Relaxed point defects in In3GeCdN5 (P21)

Each is one defect in a periodic cell, named by the atoms that it adds and removes. Nearby atoms may have rearranged, and its site needn't be the most stable one. Unless it was free, the lattice is the bulk crystal's, which may come from another functional.

One interstitial N atom (Cd8Ge8In24N41, charge +3), loosely relaxed in r2SCAN:
81
Lattice="7.0125 -5.6111 -0.0002 7.0125 5.6111 -0.0002 -1.7525 0 14.8222" pbc="T T T"
In 3.519 -2.817 1.002
In 7.039 -2.829 0.988
N 6.812 -0.681 1.016
N 10.774 -0.687 1.02
In 3.531 2.772 0.994
In 7.054 2.775 1
N 6.846 4.926 0.988
N 3.754 -0.667 1.057
Cd 8.782 -0.014 1.707
N 5.279 -3.765 1.785
Ge 12.338 -0.025 1.823
N 5.289 1.872 1.791
Ge 5.302 0.012 1.886
Cd 1.771 0.052 1.892
N 8.786 -3.212 2.22
N 8.8 2.18 2.189
N 12.298 -0.559 3.65
N 5.384 -0.527 3.703
Cd 5.457 -2.737 3.77
N 1.672 -0.878 3.933
Cd 5.236 2.772 3.864
Ge 8.719 2.89 3.919
Ge 8.838 -3.022 4.05
In 10.668 0.505 4.382
N 9.121 -1.134 4.749
N 3.358 -3.096 4.772
In 3.522 -0.241 4.766
N 3.376 1.912 4.795
N 7.245 2.157 4.83
N 7.245 -3.49 4.886
In -0.008 -0.024 4.865
In 6.989 0.052 4.959
N 9.644 -1.298 5.958
N 10.32 -0.298 6.475
In 3.4 -2.769 6.932
In 6.965 -2.842 6.927
N 3.429 -0.592 6.887
In 3.369 2.266 6.896
In 6.95 2.794 6.874
N 6.863 4.927 6.904
N 6.932 -0.673 6.967
N 5.168 -3.508 7.877
N 5.214 2.125 7.901
In 1.625 -0.11 8.005
In 5.168 -0.061 8.023
In 12.157 -0.038 7.954
N 1.61 2.043 8.019
N 8.669 2.18 7.982
In 8.579 0.075 8.099
In 5.212 -2.895 9.993
In 8.753 -2.898 10.041
N 1.915 -0.723 10.025
N 5.026 -0.741 10.021
N 8.944 -0.737 9.991
In 5.209 2.734 9.997
N 5.003 4.889 9.951
In 8.75 2.757 10.075
N 3.492 1.795 10.806
N 10.493 1.794 10.803
Ge 3.474 -0.067 10.868
Ge 10.49 -0.064 10.853
Cd -0.045 -0.07 10.972
Cd 6.968 -0.09 11.001
N 6.973 -3.408 11.121
N 6.968 2.188 11.117
N 10.519 -0.638 12.632
N 3.487 -0.632 12.656
Cd 3.508 -2.889 12.869
Ge 7.003 -2.864 12.93
Cd 3.505 2.711 12.873
Ge 7.001 2.744 12.926
N 0.003 -1 13.033
N 7.016 -0.997 13.065
In 12.263 -0.058 13.75
N 5.479 -3.524 13.805
In 1.761 -0.062 13.791
In 5.229 -0.054 13.753
In 8.794 -0.05 13.759
N 1.52 2.085 13.803
N 5.48 2.086 13.804
N 8.537 2.093 13.803

One interstitial N atom (Cd8Ge8In24N41, charge -1), loosely relaxed in r2SCAN:
81
Lattice="7.0125 -5.6111 -0.0002 7.0125 5.6111 -0.0002 -1.7525 0 14.8222" pbc="T T T"
In 3.513 -2.81 0.965
In 7.045 -2.821 0.998
N 3.728 -0.668 1.012
N 6.798 -0.675 1.014
N 10.72 -0.669 0.976
In 3.461 2.795 0.986
N 6.774 4.934 1.008
In 7.046 2.791 1.066
N 5.269 -3.74 1.697
N 5.246 1.838 1.695
Ge 5.265 -0.023 1.888
Ge 12.245 0.006 1.86
Cd 8.766 -0.059 1.99
Cd 1.736 -0.034 1.96
N 8.83 2.209 2.121
N 8.759 -3.392 2.162
N 12.178 -0.494 3.634
N 5.288 -0.553 3.7
Cd 4.935 2.829 3.685
Cd 5.376 -2.88 3.82
Ge 8.972 2.766 3.917
Ge 8.699 -2.906 3.992
N 1.832 -0.995 3.966
N 8.737 -1.029 4.032
N 7.199 -3.667 4.824
In 3.508 -0.035 4.826
In 10.478 -0.016 4.807
N 10.498 2.147 4.81
In -0.038 -0.386 4.874
In 7.038 -0.027 4.857
N 3.207 2.084 4.872
N 7.677 1.987 4.968
N 6.515 2.928 5.083
In 7.013 -2.891 6.829
In 3.409 -2.813 6.873
N 3.502 -0.663 6.871
N 6.969 -0.708 6.923
N 10.532 -0.641 6.857
In 3.506 2.814 6.878
N -0.002 -0.535 7.096
In 6.931 2.909 7.108
N 5.222 -3.405 7.904
In 8.753 -0.012 7.903
N 8.753 -3.395 7.976
In 5.226 -0.033 7.95
In 1.811 0.071 7.972
In 12.206 0.06 7.981
N 5.184 2.113 8.026
N 8.706 2.144 8.006
In 5.23 -2.801 9.965
In 8.777 -2.793 10.012
N 1.968 -0.654 10.017
N 5.047 -0.649 10.02
N 8.958 -0.636 9.988
In 5.189 2.796 10.04
In 8.783 2.8 10.028
N 5.034 4.957 10.018
N 3.516 -3.738 10.821
Cd -0.004 -0.017 10.942
Ge 3.501 0.002 10.883
Cd 7.005 0.003 10.944
Ge 10.503 0.009 10.86
N 3.47 1.868 10.874
N 6.992 -3.345 11.091
N 6.986 2.28 11.117
N 3.507 -0.56 12.674
N 10.504 -0.557 12.651
Cd 3.521 -2.82 12.872
Ge 6.996 -2.809 12.897
Cd 3.507 2.795 12.917
Ge 7.004 2.81 12.923
N -0.002 -0.931 13.036
N 6.997 -0.938 13.019
N 5.486 -3.479 13.78
In 1.763 -0.001 13.799
In 5.247 0.003 13.805
In 8.761 -0.004 13.776
In 12.249 -0.016 13.794
N 1.508 2.142 13.773
N 8.546 2.144 13.752
N 5.49 2.151 13.819

One interstitial N atom (Cd8Ge8In24N41, charge -3), loosely relaxed in r2SCAN:
81
Lattice="7.0125 -5.6111 -0.0002 7.0125 5.6111 -0.0002 -1.7525 0 14.8222" pbc="T T T"
N 6.794 -0.648 0.942
In 3.538 -2.787 1.003
In 6.998 -2.794 0.959
N 10.728 -0.681 1.04
N 3.727 -0.641 0.959
N 6.802 4.934 1.023
In 3.471 2.783 1.084
In 7.044 2.789 1.091
N 5.274 -3.778 1.722
N 5.258 1.851 1.779
Ge 5.266 -0.029 1.863
Ge 12.278 -0.032 1.904
Cd 1.781 0.012 1.98
Cd 8.727 0.008 1.985
N 8.68 -3.333 2.114
N 8.847 2.274 2.122
N 5.265 -0.656 3.592
N 12.277 -0.597 3.694
Cd 5.258 -2.864 3.84
Ge 8.601 -2.77 3.932
Ge 8.92 2.842 3.937
N 1.894 -0.892 3.996
N 8.596 -0.893 4.006
Cd 5.257 2.689 3.968
N 3.095 2.234 4.715
N 7.413 2.233 4.714
N 7.125 -3.557 4.806
In 0.064 -0.124 4.83
In 10.45 -0.126 4.79
N 10.399 2.053 4.804
In 3.632 0.097 4.895
In 6.882 0.096 4.939
N 5.254 1.252 5.892
N 10.564 -0.767 6.831
In 3.638 2.642 6.819
In 6.896 2.645 6.812
In 3.465 -2.927 6.879
In 7.059 -2.914 6.87
N 3.478 -0.825 6.904
N 6.988 4.854 6.899
N 7.046 -0.806 7.011
In 5.234 0.104 7.818
N 5.279 -3.595 7.892
In 1.77 -0.115 7.898
In 8.824 -0.115 7.905
N 1.803 2.043 7.931
N 8.692 2.039 7.93
In 12.256 -0.154 7.959
N 5.298 2.298 8.266
In 8.817 -2.866 9.942
In 5.226 -2.827 9.894
N 5.037 -0.669 9.948
In 8.725 2.744 9.941
N 1.935 -0.701 10.005
N 8.999 -0.7 10.008
N 5.069 4.991 10.086
In 5.223 2.828 10.214
N 3.484 -3.735 10.782
Ge 3.504 -0.037 10.832
Cd 6.999 -0.056 10.883
Ge 10.512 0.013 10.874
N 3.454 1.831 10.933
Cd 0.025 0.014 10.956
N 7.007 -3.319 11.076
N 7.037 2.218 11.193
N 3.51 -0.588 12.638
N 10.508 -0.541 12.681
Cd 3.504 -2.838 12.825
Ge 7.007 -2.8 12.89
Cd 3.486 2.806 12.946
N 0.011 -0.938 13.042
N 7.014 -0.93 13.01
Ge 7.044 2.798 12.964
N 5.478 -3.481 13.744
In 5.248 0.019 13.748
In 1.781 0.017 13.763
In 8.765 -0.018 13.825
In 12.268 -0.019 13.809
N 8.572 2.132 13.807
N 1.5 2.161 13.82
N 5.495 2.166 13.833

One interstitial N atom (Cd8Ge8In24N41, charge +2, atomic moments summing to 0.7 μB), loosely relaxed in r2SCAN:
81
Lattice="7.0125 -5.6111 -0.0002 7.0125 5.6111 -0.0002 -1.7525 0 14.8222" pbc="T T T"
In 6.967 -2.813 0.919
In 7.046 2.776 0.944
In 3.48 -2.822 1.014
N 3.72 -0.669 1.041
N 6.785 -0.667 1.001
N 10.73 -0.679 1.029
In 3.483 2.793 1
N 6.779 4.924 1.003
N 5.252 -3.755 1.756
N 5.254 1.855 1.758
Cd 1.728 -0.051 1.927
Ge 5.264 -0.019 1.881
Cd 8.758 -0.015 1.911
Ge 12.269 -0.006 1.864
N 8.699 -3.376 2.094
N 8.753 2.229 2.171
Cd 5.679 2.935 3.624
N 5.311 -0.564 3.698
N 12.294 -0.498 3.702
Cd 5.218 -2.889 3.813
Ge 8.459 -2.714 3.781
N 1.706 -0.981 3.993
N 8.744 -0.928 4.014
Ge 8.785 2.756 3.967
N 3.051 1.922 4.65
N 7.159 -3.455 4.844
In 3.536 -0.373 4.802
In 10.521 -0.053 4.843
In 0.028 -0.002 4.878
In 7.017 0.002 4.889
N 7.271 2.126 4.88
N 10.326 2.139 4.863
N 3.903 2.613 5.111
In 7.06 -2.753 6.9
N 3.549 -0.655 6.872
N 0.001 -0.611 6.934
N 7.007 -0.615 6.943
N 10.548 -0.562 6.916
In 7.055 2.849 6.904
In 3.499 -2.83 6.953
In 3.565 3.001 7.414
N 5.314 -3.406 7.918
In 1.805 0.009 7.938
N 8.752 -3.45 7.985
In 5.25 0.011 7.983
In 8.767 0.069 7.972
In 12.306 0.075 7.999
N 5.374 2.161 8.015
N 8.751 2.197 7.99
In 5.254 -2.804 10.004
N 5.072 -0.656 10.014
N 8.987 -0.678 9.981
N 1.97 -0.647 9.983
In 8.807 2.812 10.033
N 5.07 4.935 10.002
In 8.762 -2.826 10.072
In 5.312 2.787 10.101
N 3.53 -3.763 10.79
N 3.525 1.863 10.795
Ge 3.514 -0.003 10.855
Ge 10.529 -0.014 10.851
Cd 0.02 -0.035 10.977
Cd 7.041 -0.043 10.976
N 7 -3.376 11.121
N 7.069 2.227 11.144
N 3.495 -0.578 12.643
N 10.512 -0.586 12.64
Cd 3.496 -2.846 12.844
Ge 7.011 -2.833 12.923
Cd 3.497 2.765 12.868
Ge 7.039 2.779 12.936
N 7.019 -0.969 13.05
N 0.008 -0.967 13.052
N 5.47 -3.504 13.752
In 1.77 -0.029 13.799
In 5.245 -0.033 13.76
In 8.785 -0.03 13.79
In 12.255 -0.036 13.766
N 1.526 2.117 13.798
N 5.488 2.111 13.762
N 8.557 2.119 13.812

One interstitial N atom (Cd8Ge8In24N41, charge -2, atomic moments summing to 0.8 μB), relaxed in r2SCAN:
81
Lattice="7.0125 -5.6111 -0.0002 7.0125 5.6111 -0.0002 -1.7525 0 14.8222" pbc="T T T"
In 3.534 -2.795 0.997
In 7.001 -2.798 0.963
N 10.732 -0.675 1.036
N 3.733 -0.646 0.981
N 6.79 -0.65 0.967
N 6.801 4.938 1.023
In 3.48 2.788 1.064
In 7.039 2.791 1.069
N 5.272 -3.766 1.744
N 5.26 1.863 1.79
Ge 5.266 -0.015 1.881
Ge 12.278 -0.022 1.901
Cd 1.776 0.008 1.972
Cd 8.735 0.004 1.977
N 8.697 -3.335 2.11
N 8.833 2.272 2.117
N 5.263 -0.601 3.641
N 12.277 -0.581 3.698
Cd 5.261 -2.838 3.847
Ge 8.632 -2.773 3.916
Cd 5.259 2.726 3.948
Ge 8.895 2.841 3.921
N 1.863 -0.897 3.998
N 8.625 -0.9 4.01
N 3.131 2.223 4.723
N 7.384 2.225 4.722
N 7.149 -3.533 4.803
In 0.053 -0.097 4.83
In 10.458 -0.095 4.788
N 10.38 2.081 4.805
In 3.587 0.079 4.899
In 6.919 0.083 4.943
N 5.25 1.315 5.919
N 10.555 -0.745 6.83
In 3.591 2.68 6.827
In 6.937 2.684 6.818
In 3.464 -2.908 6.88
In 7.054 -2.895 6.866
N 3.481 -0.796 6.903
N 6.986 4.873 6.903
N 7.035 -0.777 7.002
N 5.277 -3.565 7.889
In 1.764 -0.097 7.912
In 8.819 -0.097 7.915
In 12.25 -0.117 7.947
In 5.227 0.037 7.872
N 1.788 2.06 7.934
N 8.701 2.056 7.934
N 5.29 2.227 8.193
In 5.233 -2.844 9.916
In 8.808 -2.871 9.955
N 1.937 -0.707 10.002
N 5.043 -0.687 9.967
N 8.993 -0.708 10
In 8.744 2.739 9.955
N 5.066 4.948 10.05
In 5.229 2.79 10.17
N 3.496 -3.761 10.779
Ge 3.501 -0.048 10.841
Cd 7.008 -0.068 10.907
Ge 10.517 -0.014 10.864
N 3.468 1.821 10.9
Cd 0.015 -0.011 10.959
N 7.008 -3.343 11.083
N 7.033 2.212 11.172
N 3.509 -0.597 12.642
N 10.514 -0.561 12.669
Cd 3.508 -2.851 12.825
Ge 7.008 -2.815 12.898
Cd 3.489 2.788 12.925
N 0.011 -0.95 13.042
N 7.014 -0.944 13.02
Ge 7.038 2.787 12.953
N 5.477 -3.489 13.752
In 1.78 0 13.773
In 5.247 0.003 13.761
In 8.771 -0.027 13.815
In 12.268 -0.027 13.804
N 1.509 2.145 13.813
N 8.569 2.124 13.797
N 5.491 2.151 13.821

One interstitial Cd atom (Cd9Ge8In24N40, charge +2), loosely relaxed in r2SCAN:
81
Lattice="7.0125 -5.6111 -0.0002 7.0125 5.6111 -0.0002 -1.7525 0 14.8222" pbc="T T T"
In 3.444 2.778 0.941
In 7.055 2.78 0.945
In 7.027 -2.89 1.036
N 6.79 -0.75 0.988
N 3.706 -0.749 0.993
N 10.728 -0.692 1.034
In 10.485 2.722 1.011
N 6.779 4.919 1.031
N 5.249 1.768 1.523
N 5.244 -3.783 1.818
Ge 5.251 -0.092 1.801
Cd 1.764 -0.036 1.891
Cd 8.727 -0.036 1.893
Ge 12.262 -0.042 1.897
N 8.79 -3.381 2.199
N 8.729 2.232 2.188
Cd 5.248 2.464 3.52
N 5.251 -0.475 3.67
Cd 5.242 -2.77 3.833
N 12.259 -0.505 3.762
Ge 8.797 -2.746 3.961
N 1.738 -0.887 3.979
N 8.733 -0.888 3.983
Ge 8.713 2.865 3.952
In 10.377 0.162 4.749
N 7.228 -3.347 4.836
In 3.483 0.002 4.799
In 7.004 -0.008 4.839
In 0.107 0.154 4.78
N 7.162 2.19 4.849
N 10.273 2.27 4.846
N 3.332 2.201 4.878
Cd 5.23 3.836 5.677
N 10.566 -0.7 6.815
In 3.5 -2.735 6.906
In 6.983 -2.737 6.888
N 3.489 -0.581 6.858
N 7.007 -0.578 6.932
N 6.933 4.911 6.878
In 7.204 2.65 7.006
In 3.276 2.654 7.057
N 5.253 -3.418 7.903
N 5.257 2.187 7.862
In 1.711 -0.063 7.964
In 8.833 -0.055 7.968
In 5.221 0.014 7.97
In 12.233 0.068 8.041
N 8.879 2.091 8.047
N 8.575 -3.528 8.057
In 5.228 -2.827 10.003
N 1.942 -0.707 9.993
N 5.051 -0.679 9.986
N 8.978 -0.708 9.997
In 5.242 2.775 9.985
N 5.053 4.921 10.016
In 8.744 -2.854 10.097
In 8.811 2.754 10.093
N 3.536 -3.795 10.846
Ge 3.498 -0.037 10.845
N 3.512 1.826 10.774
Ge 10.517 -0.047 10.882
Cd -0.004 -0.061 10.989
Cd 7.011 -0.059 10.967
N 6.961 -3.404 11.124
N 7.001 2.214 11.094
N 3.49 -0.611 12.629
N 10.504 -0.636 12.658
Cd 3.51 -2.871 12.906
Ge 6.979 -2.862 12.926
Cd 3.504 2.712 12.863
Ge 7.005 2.745 12.909
N -0.018 -1.001 13.046
N 7.006 -0.995 13.033
N 5.471 -3.531 13.821
In 1.755 -0.068 13.773
In 5.233 -0.07 13.768
In 8.771 -0.062 13.785
In 12.239 -0.061 13.784
N 1.509 2.081 13.755
N 5.482 2.074 13.762
N 8.532 2.082 13.787

One interstitial Cd atom (Cd9Ge8In24N40, charge +1, atomic moments summing to 0.7 μB), loosely relaxed in r2SCAN:
81
Lattice="7.0125 -5.6111 -0.0002 7.0125 5.6111 -0.0002 -1.7525 0 14.8222" pbc="T T T"
In 3.444 2.784 0.948
In 7.025 -2.882 1.036
N 3.705 -0.742 0.988
N 6.79 -0.742 0.984
N 10.726 -0.686 1.026
In 10.485 2.729 1.014
In 7.051 2.786 0.951
N 6.777 4.925 1.023
N 5.247 1.772 1.523
N 5.244 -3.777 1.807
Ge 5.25 -0.089 1.802
Cd 1.762 -0.033 1.899
Cd 8.727 -0.032 1.901
Ge 12.26 -0.036 1.893
N 8.783 -3.38 2.189
N 8.731 2.235 2.18
Cd 5.249 2.47 3.529
N 5.249 -0.48 3.662
N 12.256 -0.502 3.747
Cd 5.24 -2.775 3.837
Ge 8.791 -2.754 3.958
N 1.737 -0.894 3.976
N 8.733 -0.895 3.978
Ge 8.716 2.857 3.95
N 7.221 -3.349 4.829
In 3.483 -0.004 4.802
In 7.002 -0.017 4.842
In 0.106 0.149 4.786
In 10.376 0.155 4.755
N 7.173 2.174 4.842
N 10.278 2.266 4.838
N 3.319 2.187 4.866
Cd 5.235 3.843 5.677
N 10.565 -0.703 6.818
In 3.502 -2.744 6.903
In 6.985 -2.748 6.888
N 3.493 -0.59 6.86
N 7.005 -0.59 6.934
N 6.939 4.907 6.884
In 3.286 2.646 7.046
In 7.2 2.644 7.003
N 5.255 -3.424 7.909
N 5.261 2.175 7.877
In 1.714 -0.066 7.963
In 8.831 -0.062 7.964
In 5.223 0.007 7.971
In 12.236 0.061 8.039
N 8.879 2.085 8.045
N 8.582 -3.53 8.057
In 5.229 -2.831 10
N 1.945 -0.706 10.002
N 5.049 -0.683 9.996
N 8.977 -0.707 10.005
In 5.243 2.771 9.983
N 5.05 4.92 10.022
In 8.748 -2.854 10.089
In 8.81 2.753 10.083
N 3.512 1.827 10.789
N 3.534 -3.793 10.853
Ge 3.498 -0.037 10.851
Ge 10.516 -0.045 10.886
Cd -0.003 -0.061 10.978
Cd 7.009 -0.057 10.957
N 6.965 -3.402 11.128
N 7.003 2.217 11.102
N 3.49 -0.606 12.638
N 10.504 -0.63 12.663
Cd 3.508 -2.865 12.905
Ge 6.979 -2.857 12.924
Cd 3.504 2.719 12.868
Ge 7.005 2.751 12.91
N -0.019 -0.994 13.045
N 7.005 -0.989 13.032
N 5.472 -3.523 13.821
In 1.752 -0.059 13.773
In 5.235 -0.062 13.769
In 8.769 -0.054 13.783
In 12.24 -0.052 13.783
N 1.507 2.089 13.76
N 5.484 2.082 13.768
N 8.531 2.09 13.79

One interstitial Ge atom (Cd8Ge9In24N40, charge +4), loosely relaxed in r2SCAN:
81
Lattice="7.0125 -5.6111 -0.0002 7.0125 5.6111 -0.0002 -1.7525 0 14.8222" pbc="T T T"
In 3.486 -2.856 0.998
In 7.021 -2.875 0.975
N 3.727 -0.712 1.008
N 6.798 -0.728 1.004
N 10.719 -0.726 1.022
In 3.5 2.739 0.968
In 7.02 2.75 1.002
N 6.789 4.897 1.033
N 5.253 -3.801 1.733
N 5.257 1.804 1.739
Ge 5.269 -0.054 1.837
Cd 8.756 -0.077 1.787
Ge 12.253 -0.048 1.844
Cd 1.758 -0.02 1.856
N 8.764 2.125 2.15
N 8.767 -3.323 2.166
N 5.317 -0.625 3.654
N 12.191 -0.624 3.656
Cd 5.314 -2.878 3.767
Cd 5.181 2.739 3.757
N 1.766 -1.01 3.922
Ge 8.777 2.754 3.895
Ge 8.749 -2.999 3.979
N 8.717 -1.206 4.63
In -0.014 -0.217 4.641
N 7.18 -3.681 4.738
In 3.515 -0.152 4.655
In 6.949 0.096 4.769
In 10.544 0.057 4.766
N 3.318 1.987 4.775
N 7.188 2.214 4.769
N 10.332 2.18 4.799
Ge 8.716 -1.444 6.565
In 6.918 -3.722 6.829
In 3.599 -2.721 6.792
N 3.656 -0.459 6.832
In 7.006 2.849 6.789
N -0.09 -0.474 6.896
N 10.292 -0.47 6.89
In 3.634 2.048 6.865
N 7.281 -0.32 6.963
N 8.737 -2.995 7.671
N 5.173 -3.561 7.938
In 1.815 -0.503 7.958
In 12.066 -0.177 8.037
In 5.457 -0.104 8.045
N 5.403 2.116 7.952
N 8.784 2.702 8
In 8.871 0.618 8.306
In 8.775 -2.717 9.921
In 5.231 -2.84 10.01
N 5.046 -0.686 10.017
N 1.921 -0.555 10.044
N 8.965 -0.571 10.031
In 5.264 2.789 10.039
N 5.039 4.931 10.068
In 8.78 2.937 10.266
N 3.473 1.903 10.701
N 3.501 -3.751 10.805
Ge 3.508 0.049 10.85
Ge 10.517 -0.001 10.945
N 7.038 -3.304 11.049
Cd 6.988 -0.043 11.047
Cd -0.038 0.053 11.013
N 6.994 2.226 11.139
N 3.501 -0.563 12.616
N 10.511 -0.597 12.695
Cd 3.49 2.745 12.842
Cd 3.529 -2.84 12.913
Ge 7.024 -2.833 12.901
N -0.003 -0.971 13.029
Ge 6.99 2.775 12.953
N 7.01 -0.976 13.071
N 5.497 -3.521 13.758
In 12.264 -0.058 13.803
In 1.765 -0.05 13.773
In 5.231 -0.041 13.772
In 8.772 -0.03 13.796
N 1.53 2.095 13.759
N 5.457 2.104 13.786
N 8.54 2.115 13.781

One interstitial Ge atom (Cd8Ge9In24N40, charge +2), loosely relaxed in r2SCAN:
81
Lattice="7.0125 -5.6111 -0.0002 7.0125 5.6111 -0.0002 -1.7525 0 14.8222" pbc="T T T"
In 3.492 -2.852 1.007
In 7.02 -2.842 0.978
N 3.743 -0.7 1.023
N 6.817 -0.694 1.035
N 10.755 -0.701 1.027
In 3.52 2.759 0.982
In 7.035 2.757 1.012
N 6.817 4.904 0.989
N 5.267 -3.785 1.753
Ge 12.313 -0.04 1.838
N 5.269 1.846 1.776
Cd 8.783 -0.085 1.893
Cd 1.762 0.011 1.871
Ge 5.278 -0.016 1.862
N 8.767 -3.304 2.143
N 8.768 2.162 2.16
N 5.328 -0.566 3.669
N 12.305 -0.568 3.659
Cd 5.407 -2.787 3.763
Cd 5.201 2.774 3.844
N 1.673 -0.919 3.917
Ge 8.721 2.847 3.895
Ge 8.821 -2.939 3.951
N 8.895 -1.016 4.334
In 10.654 0.354 4.542
In 3.5 -0.227 4.709
N 3.331 1.93 4.742
N 10.357 2.426 4.726
N 7.248 -3.483 4.835
In 0.01 -0.022 4.826
In 7.004 0.049 4.789
N 7.215 2.161 4.8
Ge 9.233 -1.306 6.271
N 3.51 -0.594 6.841
N 10.308 0.152 6.752
In 6.878 2.832 6.808
In 7.021 -2.979 6.928
In 3.409 -2.85 6.872
N 7.265 -0.689 6.893
In 3.374 2.046 6.924
N 6.827 4.964 6.876
N 5.214 -3.369 7.919
In 12.125 0.05 7.935
N 5.27 1.979 7.887
In 1.647 -0.321 8.013
In 5.299 -0.205 7.962
N 1.579 1.815 8.079
N 8.61 2.517 8.051
In 8.641 0.428 8.279
In 5.247 2.734 9.941
N 5.029 4.899 9.936
In 5.229 -2.863 10.031
In 8.766 -2.907 9.994
N 5.063 -0.714 10.015
N 8.955 -0.721 10.009
N 1.952 -0.679 10.099
In 8.769 2.841 10.209
N 3.527 1.843 10.799
N 10.511 1.787 10.794
Ge 10.518 -0.076 10.869
Ge 3.523 -0.017 10.874
Cd 6.988 -0.09 11.036
Cd -0.045 -0.033 10.969
N 6.997 -3.38 11.125
N 6.967 2.187 11.131
N 10.526 -0.629 12.65
N 3.535 -0.609 12.656
Cd 3.528 -2.877 12.884
Ge 7.021 -2.863 12.933
Cd 3.518 2.722 12.866
Ge 6.993 2.749 12.936
N 0.009 -0.995 13.027
N 7.028 -1 13.086
N 5.49 -3.53 13.791
In 1.78 -0.071 13.775
In 12.272 -0.064 13.768
In 5.258 -0.049 13.799
In 8.797 -0.047 13.789
N 1.538 2.076 13.787
N 5.48 2.09 13.811
N 8.546 2.1 13.785

One interstitial Ge atom (Cd8Ge9In24N40, charge +3, atomic moments summing to 0.7 μB), loosely relaxed in r2SCAN:
81
Lattice="7.0125 -5.6111 -0.0002 7.0125 5.6111 -0.0002 -1.7525 0 14.8222" pbc="T T T"
In 3.49 -2.852 1.001
In 7.015 -2.852 0.97
N 3.738 -0.704 1.014
N 6.811 -0.703 1.035
N 10.743 -0.708 1.034
In 3.518 2.753 0.966
In 7.034 2.753 1.008
N 6.805 4.899 0.999
N 5.262 -3.784 1.758
Ge 5.268 -0.019 1.848
Ge 12.298 -0.038 1.838
N 5.265 1.841 1.774
Cd 8.776 -0.069 1.853
Cd 1.755 -0.013 1.857
N 8.769 -3.332 2.131
N 8.771 2.162 2.174
N 5.296 -0.569 3.661
N 12.285 -0.564 3.663
Cd 5.354 -2.797 3.766
Cd 5.209 2.79 3.818
Ge 8.782 -2.947 3.923
N 1.686 -0.927 3.928
Ge 8.733 2.835 3.909
N 8.839 -1.036 4.343
In 10.634 0.293 4.604
In 3.486 -0.168 4.681
N 7.218 -3.5 4.811
In -0.001 -0.039 4.8
In 6.959 0.08 4.756
N 3.319 2.013 4.766
N 7.206 2.18 4.806
N 10.339 2.368 4.789
Ge 9.041 -1.367 6.244
N 3.541 -0.498 6.841
N 10.321 -0.141 6.782
In 6.93 2.861 6.817
In 6.965 -3.063 6.902
In 3.446 -2.74 6.88
N 7.26 -0.698 6.873
In 3.457 2.022 6.927
N 6.866 5.008 6.886
N 5.188 -3.417 7.918
N 5.324 2.006 7.899
In 1.66 -0.24 8.026
In 5.352 -0.178 7.999
In 12.128 -0.002 7.961
N 1.638 1.952 8.04
N 8.671 2.488 8.022
In 8.714 0.405 8.27
In 5.232 -2.869 10.042
In 8.78 -2.865 10.021
N 5.073 -0.72 10.019
N 8.959 -0.698 10.02
In 5.265 2.747 9.969
N 5.035 4.905 9.962
N 1.952 -0.647 10.08
In 8.776 2.864 10.189
N 3.494 -3.81 10.793
N 3.537 1.85 10.788
Ge 10.518 -0.061 10.886
Ge 3.532 -0.007 10.87
Cd 6.999 -0.075 11.044
Cd -0.043 -0.028 10.989
N 7.007 -3.377 11.113
N 6.989 2.197 11.129
N 3.531 -0.611 12.645
N 10.526 -0.626 12.659
Cd 3.523 -2.879 12.888
Ge 7.022 -2.863 12.93
Cd 3.523 2.724 12.871
Ge 7 2.746 12.94
N 0.008 -0.998 13.031
N 7.027 -1.002 13.083
N 5.489 -3.534 13.783
In 1.78 -0.07 13.769
In 5.256 -0.058 13.792
In 8.794 -0.051 13.791
In 12.271 -0.067 13.776
N 1.54 2.074 13.776
N 5.483 2.082 13.809
N 8.547 2.094 13.79

One interstitial In atom (Cd8Ge8In25N40, charge +3), loosely relaxed in r2SCAN:
81
Lattice="7.0125 -5.6111 -0.0002 7.0125 5.6111 -0.0002 -1.7525 0 14.8222" pbc="T T T"
N 3.697 -0.726 0.939
In 3.503 -2.875 0.954
In 7.026 -2.873 1.025
N 6.79 -0.726 1.044
N 10.752 -0.733 1.046
In 3.496 2.73 1
In 7.03 2.732 0.972
N 6.841 4.877 0.983
N 5.253 -3.82 1.776
Ge 5.209 -0.073 1.794
Ge 12.329 -0.076 1.808
N 5.267 1.794 1.772
Cd 1.768 -0.048 1.899
Cd 8.774 -0.047 1.91
N 8.777 2.214 2.135
N 8.772 -3.378 2.192
N 5.038 -0.683 3.597
N 12.476 -0.676 3.617
Cd 5.186 -2.955 3.825
Cd 5.304 2.664 3.82
Ge 8.762 2.827 3.873
Ge 8.759 -2.79 3.959
N 1.735 -0.943 3.997
N 8.746 -0.884 4.073
In 6.747 -0.247 4.606
In 10.754 -0.245 4.604
N 7.194 -3.4 4.832
In 0.069 0.046 4.841
In 3.418 0.055 4.797
N 3.304 2.22 4.849
N 7.274 2.041 4.869
N 10.237 2.049 4.89
In 8.749 0.849 6.008
N 3.529 -0.542 6.841
N 10.408 -0.549 6.823
In 7.048 -2.77 6.89
N 7.079 -0.555 6.876
N -0.045 -0.533 6.925
In 3.436 2.852 6.916
In 6.935 2.965 6.925
In 3.557 -2.646 6.963
N 5.291 -3.388 7.905
In 5.263 0.077 7.944
N 8.733 2.072 7.892
N 5.228 2.224 7.895
N 8.732 -3.374 8.025
In 1.774 0.077 7.954
In 12.181 0.082 7.951
In 8.745 -0.203 8.39
N 1.979 -0.693 9.948
N 5.087 -0.682 9.946
In 5.26 -2.83 10.013
In 5.228 2.788 10.001
In 8.785 2.774 10.021
N 5.028 4.936 9.957
In 8.771 -2.949 10.141
N 8.96 -0.795 10.299
N 3.51 -3.792 10.768
Ge 3.539 -0.062 10.838
N 3.546 1.798 10.823
Cd -0.006 -0.094 10.936
Ge 10.57 -0.036 10.948
N 6.97 -3.436 11.148
Cd 6.937 -0.043 11.079
N 7.005 2.217 11.073
N 3.533 -0.652 12.615
N 10.575 -0.615 12.71
Cd 3.525 -2.906 12.866
Cd 3.537 2.727 12.889
Ge 7.025 2.73 12.903
Ge 7.01 -2.877 12.954
N 0.023 -1.016 12.989
N 7.019 -1.016 13.092
In 1.782 -0.072 13.715
N 5.485 -3.531 13.821
In 5.241 -0.088 13.802
In 8.798 -0.089 13.798
N 1.548 2.075 13.785
N 5.504 2.055 13.777
N 8.557 2.056 13.757
In 5.315 5.55 13.784
